Relaxed structures: Fm-3m Mg2Si(111) on Fd-3m Ge(110)

5 cells of Mg2Si(111) on 4 of Ge(110), with [1-21] along [1-10]; the film is strained by +3.4% and +1.3% in the plane and −0.9% along its normal. The learned potential PET-MAD placed the film on the substrate, for up to three pairs of terminations. DFT then relaxed up to 6 Å on each side of the interface, with the rest of the substrate held and the rest of the film rigid, and the same atoms of each slab alone.

The interface (88 Ge, 8 H, 70 Mg and 35 Si atoms), relaxed in r2SCAN+rVV10:
201
Lattice="-8.0016 0 0 -4.0008 -11.316 0 0 0 60.48" pbc="T T F"
H -7.991 -9.374 7.027
H -3.99 -9.374 7.027
H -10.001 -6.181 7.023
H -6 -6.181 7.023
H -7.991 -3.716 7.027
H -3.99 -3.716 7.027
H -6 -0.522 7.023
H -1.999 -0.522 7.023
Ge -7.998 -8.464 8.269
Ge -3.997 -8.464 8.269
Ge -9.998 -7.087 8.269
Ge -5.997 -7.087 8.269
Ge -7.998 -2.807 8.269
Ge -3.997 -2.807 8.269
Ge -5.997 -1.429 8.269
Ge -1.997 -1.429 8.269
Ge -9.998 -11.315 10.24
Ge -5.998 -11.315 10.24
Ge -7.998 -9.898 10.24
Ge -3.997 -9.898 10.24
Ge -9.998 -5.657 10.24
Ge -5.998 -5.657 10.24
Ge -7.998 -4.24 10.24
Ge -3.997 -4.24 10.24
Ge -8 -8.487 12.243
Ge -3.999 -8.487 12.243
Ge -9.999 -7.07 12.242
Ge -5.999 -7.07 12.242
Ge -8 -2.829 12.243
Ge -3.999 -2.829 12.243
Ge -5.999 -1.412 12.242
Ge -1.998 -1.412 12.242
Ge -8.002 -9.902 14.243
Ge -4.001 -9.902 14.243
Ge -6.001 -5.658 14.243
Ge -2 -5.658 14.243
Ge -8.002 -4.244 14.243
Ge -4.001 -4.244 14.243
Ge -6.001 0 14.243
Ge -2 0 14.243
Ge -8.002 -8.487 16.244
Ge -4.001 -8.487 16.244
Ge -10.002 -7.073 16.244
Ge -6.001 -7.073 16.244
Ge -8.002 -2.829 16.244
Ge -4.001 -2.829 16.244
Ge -6.001 -1.414 16.244
Ge -2 -1.414 16.244
Ge -8.002 -9.902 18.244
Ge -4.001 -9.902 18.244
Ge -6.001 -5.658 18.244
Ge -2 -5.658 18.244
Ge -8.002 -4.244 18.244
Ge -4.001 -4.244 18.244
Ge -6.001 0 18.244
Ge -2 0 18.244
Ge -8.002 -8.487 20.244
Ge -4.001 -8.487 20.244
Ge -10.002 -7.073 20.244
Ge -6.001 -7.073 20.244
Ge -8.002 -2.829 20.244
Ge -4.001 -2.829 20.244
Ge -6.001 -1.414 20.244
Ge -2 -1.414 20.244
Ge -8.002 -9.902 22.245
Ge -4.001 -9.902 22.245
Ge -6.001 -5.658 22.245
Ge -2 -5.658 22.245
Ge -8.002 -4.244 22.245
Ge -4.001 -4.244 22.245
Ge -6.001 0 22.245
Ge -2 0 22.245
Ge -7.991 -8.507 24.236
Ge -5.978 -7.106 24.181
Ge -8.022 -2.812 24.209
Ge -6.002 -1.435 24.211
Ge -4.013 -8.546 24.312
Ge -10.021 -7.125 24.263
Ge -3.968 -2.829 24.312
Ge -1.988 -1.381 24.296
Ge -5.999 -5.604 26.057
Ge -8.022 -9.933 26.222
Ge -8.001 -4.233 26.164
Ge -6.024 -0.014 26.179
Ge -9.962 -5.676 26.256
Ge -3.98 -9.866 26.449
Ge -3.977 -4.254 26.365
Ge -1.993 -0.003 26.384
Ge -6.114 -6.908 28.032
Ge -6.209 -1.396 28.129
Ge -7.78 -8.672 28.27
Ge -7.921 -3.183 28.347
Ge -4.073 -8.194 28.415
Ge -9.675 -7.01 28.387
Ge -4.22 -2.821 28.451
Ge -1.883 -1.57 28.458
Mg -6.633 -10.456 30.012
Mg -2.088 -3.86 30.06
Mg -6.274 -5.954 30.345
Mg -10.182 -8.667 30.405
Mg -6.294 -1.337 30.608
Si -9.002 -6.171 30.903
Si -4.824 -3.732 30.9
Si -4.887 -8.393 30.994
Si -1.065 -1.393 31.036
Si -8.945 -10.623 31.462
Mg -7.669 -3.741 31.737
Mg -3.563 -6.078 31.872
Mg -7.574 -8.388 31.996
Mg -3.556 -1.493 32.049
Mg -11.71 -10.559 32.098
Mg -4.918 -3.775 33.739
Mg -4.909 -8.306 33.818
Mg -8.975 -6.07 33.753
Mg -0.987 -1.512 33.829
Mg -8.954 -10.581 34.003
Si -7.61 -3.792 34.57
Si -7.585 -8.269 34.722
Si -3.617 -6.042 34.666
Si -11.654 -10.584 34.783
Si -3.61 -1.56 34.772
Mg -6.285 -10.575 35.615
Mg -10.286 -8.312 35.615
Mg -6.285 -6.049 35.615
Mg -2.284 -3.786 35.615
Mg -6.285 -1.523 35.615
Mg -11.623 -10.575 37.442
Mg -7.622 -8.311 37.442
Mg -3.621 -6.048 37.442
Mg -7.622 -3.785 37.442
Mg -3.621 -1.522 37.442
Si -6.286 -10.575 38.338
Si -10.286 -8.312 38.338
Si -6.286 -6.049 38.338
Si -2.285 -3.786 38.338
Si -6.286 -1.522 38.338
Mg -8.952 -10.575 39.233
Mg -4.952 -8.312 39.233
Mg -8.952 -6.049 39.233
Mg -4.952 -3.786 39.233
Mg -0.951 -1.523 39.233
Mg -6.288 -10.575 41.06
Mg -10.289 -8.311 41.06
Mg -6.288 -6.048 41.06
Mg -2.288 -3.785 41.06
Mg -6.288 -1.522 41.06
Si -8.953 -10.575 41.956
Si -4.952 -8.312 41.956
Si -8.953 -6.049 41.956
Si -4.952 -3.786 41.956
Si -0.951 -1.522 41.956
Mg -11.62 -10.575 42.851
Mg -7.619 -8.312 42.851
Mg -3.618 -6.049 42.851
Mg -7.619 -3.786 42.851
Mg -3.618 -1.523 42.851
Mg -8.956 -10.575 44.678
Mg -4.955 -8.311 44.678
Mg -8.956 -6.048 44.678
Mg -4.955 -3.785 44.678
Mg -0.954 -1.522 44.678
Si -11.62 -10.575 45.574
Si -7.619 -8.312 45.574
Si -3.618 -6.049 45.574
Si -7.619 -3.786 45.574
Si -3.618 -1.522 45.574
Mg -6.285 -10.575 46.469
Mg -10.286 -8.312 46.469
Mg -6.285 -6.049 46.469
Mg -2.284 -3.786 46.469
Mg -6.285 -1.523 46.469
Mg -11.623 -10.575 48.296
Mg -7.622 -8.311 48.296
Mg -3.621 -6.048 48.296
Mg -7.622 -3.785 48.296
Mg -3.621 -1.522 48.296
Si -6.286 -10.574 49.172
Si -10.286 -8.311 49.172
Si -6.286 -6.048 49.172
Si -2.285 -3.785 49.172
Si -6.286 -1.522 49.172
Mg -8.953 -10.575 50.091
Mg -4.952 -8.312 50.091
Mg -8.953 -6.048 50.091
Mg -4.952 -3.785 50.091
Mg -0.951 -1.522 50.091
Mg -6.294 -10.574 51.867
Mg -10.295 -8.311 51.867
Mg -6.294 -6.048 51.867
Mg -2.293 -3.785 51.867
Mg -6.294 -1.521 51.867
Si -8.97 -10.575 52.846
Si -4.969 -8.311 52.846
Si -8.97 -6.048 52.846
Si -4.969 -3.785 52.846
Si -0.968 -1.522 52.846
Mg -11.636 -10.573 53.461
Mg -7.635 -8.309 53.461
Mg -3.634 -6.046 53.461
Mg -7.635 -3.783 53.461
Mg -3.634 -1.52 53.461

The strained slab of Fm-3m Mg2Si(111) alone (70 Mg and 35 Si atoms), relaxed in r2SCAN+rVV10:
105
Lattice="-8.0016 0 0 -4.0008 -11.316 0 0 0 38.4" pbc="T T F"
Mg -6.269 -10.618 7.689
Mg -10.271 -8.355 7.689
Mg -6.269 -6.092 7.691
Mg -2.269 -3.828 7.689
Mg -6.269 -1.564 7.689
Si -8.936 -10.618 8.312
Si -4.935 -8.356 8.312
Si -8.936 -6.093 8.312
Si -4.935 -3.829 8.313
Si -0.934 -1.566 8.312
Mg -11.608 -10.617 9.295
Mg -7.606 -8.355 9.296
Mg -3.605 -6.091 9.295
Mg -7.607 -3.828 9.296
Mg -3.606 -1.564 9.296
Mg -8.946 -10.616 11.071
Mg -4.945 -8.353 11.072
Mg -8.946 -6.09 11.071
Mg -4.945 -3.826 11.071
Mg -0.944 -1.563 11.071
Si -11.611 -10.616 11.993
Si -7.611 -8.352 11.992
Si -3.61 -6.09 11.992
Si -7.611 -3.826 11.992
Si -3.61 -1.563 11.993
Mg -6.276 -10.616 12.865
Mg -10.277 -8.353 12.865
Mg -6.276 -6.09 12.865
Mg -2.275 -3.826 12.865
Mg -6.276 -1.563 12.865
Mg -11.614 -10.615 14.692
Mg -7.613 -8.352 14.692
Mg -3.612 -6.089 14.692
Mg -7.613 -3.825 14.692
Mg -3.612 -1.562 14.692
Si -6.276 -10.616 15.588
Si -10.277 -8.352 15.588
Si -6.276 -6.089 15.588
Si -2.276 -3.826 15.588
Si -6.276 -1.563 15.588
Mg -8.943 -10.616 16.483
Mg -4.942 -8.353 16.483
Mg -8.943 -6.09 16.483
Mg -4.942 -3.826 16.483
Mg -0.942 -1.563 16.483
Mg -6.279 -10.615 18.31
Mg -10.28 -8.352 18.31
Mg -6.279 -6.089 18.31
Mg -2.278 -3.825 18.31
Mg -6.279 -1.562 18.31
Si -8.944 -10.616 19.206
Si -4.943 -8.352 19.206
Si -8.944 -6.089 19.206
Si -4.943 -3.826 19.206
Si -0.942 -1.563 19.206
Mg -11.61 -10.616 20.101
Mg -7.61 -8.353 20.101
Mg -3.609 -6.09 20.101
Mg -7.61 -3.826 20.101
Mg -3.609 -1.563 20.101
Mg -8.946 -10.615 21.928
Mg -4.945 -8.352 21.928
Mg -8.946 -6.089 21.928
Mg -4.946 -3.825 21.928
Mg -0.945 -1.562 21.928
Si -11.611 -10.616 22.824
Si -7.61 -8.352 22.824
Si -3.609 -6.089 22.824
Si -7.61 -3.826 22.824
Si -3.609 -1.563 22.824
Mg -6.276 -10.616 23.719
Mg -10.277 -8.353 23.719
Mg -6.276 -6.09 23.719
Mg -2.275 -3.826 23.719
Mg -6.276 -1.563 23.719
Mg -11.614 -10.615 25.546
Mg -7.613 -8.352 25.546
Mg -3.612 -6.089 25.546
Mg -7.613 -3.825 25.546
Mg -3.612 -1.562 25.546
Si -6.276 -10.615 26.422
Si -10.277 -8.352 26.422
Si -6.276 -6.089 26.422
Si -2.276 -3.825 26.422
Si -6.276 -1.562 26.422
Mg -8.943 -10.615 27.341
Mg -4.943 -8.352 27.341
Mg -8.943 -6.089 27.341
Mg -4.943 -3.826 27.341
Mg -0.942 -1.563 27.341
Mg -6.285 -10.615 29.117
Mg -10.286 -8.352 29.117
Mg -6.285 -6.088 29.117
Mg -2.284 -3.825 29.117
Mg -6.285 -1.562 29.117
Si -8.96 -10.615 30.096
Si -4.96 -8.352 30.096
Si -8.96 -6.089 30.096
Si -4.96 -3.826 30.096
Si -0.959 -1.562 30.096
Mg -11.626 -10.613 30.711
Mg -7.626 -8.35 30.711
Mg -3.625 -6.087 30.711
Mg -7.626 -3.824 30.711
Mg -3.625 -1.56 30.711
